Relaxed surfaces of MgGe2O5 (Cmcm)

Miller indices refer to the conventional cell with roughly a = 3.6 Å, b = 9.8 Å, c = 9.7 Å. A slab's termination, or an adsorbate's site, needn't be the most stable one. Unless it was free, the lattice is the bulk crystal's, which may come from another functional.

A (110) slab (16 Ge, 8 Mg and 40 O atoms), relaxed in r2SCAN:
64
Lattice="5.162 0 0 0 9.7073 0 0 0 26.5584" pbc="T T F"
O 1.244 5.241 7.204
O 1.244 9.32 7.204
O 2.108 2.427 7.485
Mg 2.191 7.28 7.484
O 3.553 5.891 7.782
O 3.553 8.67 7.782
Ge 2.665 0.656 7.919
Ge 2.665 4.198 7.919
O 4.347 1.087 8.432
O 4.347 3.766 8.432
Ge 5.137 5.458 8.546
Ge 5.137 9.103 8.546
O 0.673 7.28 8.782
Mg 0.514 2.427 8.91
O 1.622 0.64 9.396
O 1.622 4.214 9.396
O 4.956 5.481 10.453
O 4.956 9.08 10.453
Mg 0.889 7.28 10.866
O 0.78 2.427 10.987
Ge 1.508 0.641 11.223
Ge 1.508 4.213 11.223
O 2.207 5.938 11.427
O 2.207 8.623 11.427
O 3.141 1.079 11.783
O 3.141 3.775 11.783
Ge 3.865 5.484 11.988
Ge 3.865 9.077 11.988
Mg 4.417 2.427 12.27
O 4.537 7.28 12.304
O 0.319 0.479 12.635
O 0.319 4.375 12.635
O 3.722 5.333 13.923
O 3.722 9.228 13.923
O 4.667 2.427 14.254
Mg 4.786 7.28 14.289
Ge 0.176 0.631 14.571
Ge 0.176 4.223 14.571
O 0.9 5.932 14.775
O 0.9 8.629 14.775
O 1.834 1.084 15.132
O 1.834 3.77 15.132
Ge 2.533 5.494 15.335
Ge 2.533 9.067 15.335
O 3.261 7.28 15.572
Mg 3.153 2.427 15.692
O 4.247 0.627 16.105
O 4.247 4.226 16.105
O 2.419 5.493 17.162
O 2.419 9.067 17.162
Mg 3.527 7.28 17.648
O 3.369 2.427 17.777
Ge 4.066 0.604 18.012
Ge 4.066 4.25 18.012
O 4.856 5.941 18.127
O 4.856 8.62 18.127
Ge 1.376 5.51 18.639
Ge 1.376 9.051 18.639
O 0.488 1.037 18.776
O 0.488 3.817 18.776
Mg 1.851 2.427 19.074
O 1.934 7.28 19.074
O 2.797 0.387 19.354
O 2.797 4.466 19.354

A (100) slab (24 Ge, 12 Mg and 60 O atoms), relaxed in r2SCAN:
96
Lattice="9.7073 0 0 0 9.6754 0 0 0 23.3245" pbc="T T F"
O 5.913 0.478 6.985
O 8.648 0.478 6.985
O 2.427 1.974 7.016
O 7.28 7.701 7.016
O 1.059 9.197 6.985
O 3.794 9.197 6.985
Mg 7.28 1.87 7.158
O 5.286 2.825 7.229
O 9.275 2.825 7.229
O 0.432 6.851 7.229
O 4.421 6.851 7.229
Mg 2.427 7.805 7.158
Ge 0.677 1.265 7.313
Ge 4.176 1.265 7.313
Ge 5.531 8.41 7.313
Ge 9.03 8.41 7.313
O 7.28 2.875 8.907
Ge 5.483 3.612 8.881
Ge 9.078 3.612 8.881
O 1.091 4.334 8.898
O 3.762 4.334 8.898
O 5.945 5.341 8.898
O 8.616 5.341 8.898
Ge 0.629 6.064 8.881
Ge 4.225 6.064 8.881
O 2.427 6.8 8.907
Mg 2.427 2.895 9.007
Mg 7.28 6.781 9.007
O 0.819 1.557 9.061
O 4.034 1.557 9.061
O 5.673 8.119 9.061
O 8.888 8.119 9.061
O 5.324 2.977 10.65
O 9.237 2.977 10.65
O 0.471 6.699 10.65
O 4.383 6.699 10.65
Mg 7.28 1.855 10.674
Mg 2.427 7.82 10.674
O 5.925 0.511 10.907
O 8.636 0.511 10.907
Ge 0.654 1.235 10.862
Ge 4.199 1.235 10.862
O 2.427 1.998 10.948
O 7.28 7.678 10.948
Ge 5.508 8.441 10.862
Ge 9.053 8.441 10.862
O 1.071 9.164 10.907
O 3.783 9.164 10.907
O 7.28 2.84 12.377
O 1.071 4.326 12.418
O 3.783 4.326 12.418
O 5.925 5.349 12.418
O 8.636 5.349 12.418
O 2.427 6.835 12.377
Ge 5.508 3.603 12.463
Ge 9.053 3.603 12.463
Ge 0.654 6.072 12.463
Ge 4.199 6.072 12.463
O 0.471 1.861 12.675
O 4.383 1.861 12.675
Mg 2.427 2.982 12.65
Mg 7.28 6.693 12.65
O 5.324 7.814 12.675
O 9.237 7.814 12.675
Mg 7.28 1.943 14.318
O 5.673 3.281 14.264
O 8.888 3.281 14.264
O 0.819 6.394 14.264
O 4.034 6.394 14.264
Mg 2.427 7.732 14.318
O 5.945 0.504 14.427
O 8.616 0.504 14.427
Ge 0.629 1.226 14.443
Ge 4.225 1.226 14.443
O 2.427 1.963 14.418
O 7.28 7.713 14.418
Ge 5.483 8.449 14.443
Ge 9.078 8.449 14.443
O 1.091 9.172 14.427
O 3.762 9.172 14.427
Ge 5.531 3.573 16.011
Ge 9.03 3.573 16.011
Ge 0.677 6.103 16.011
Ge 4.176 6.103 16.011
O 0.432 2.013 16.095
O 4.421 2.013 16.095
O 5.286 7.662 16.095
O 9.275 7.662 16.095
Mg 2.427 2.967 16.167
Mg 7.28 6.708 16.167
O 7.28 2.864 16.308
O 1.059 4.36 16.34
O 3.794 4.36 16.34
O 5.913 5.316 16.34
O 8.648 5.316 16.34
O 2.427 6.812 16.308
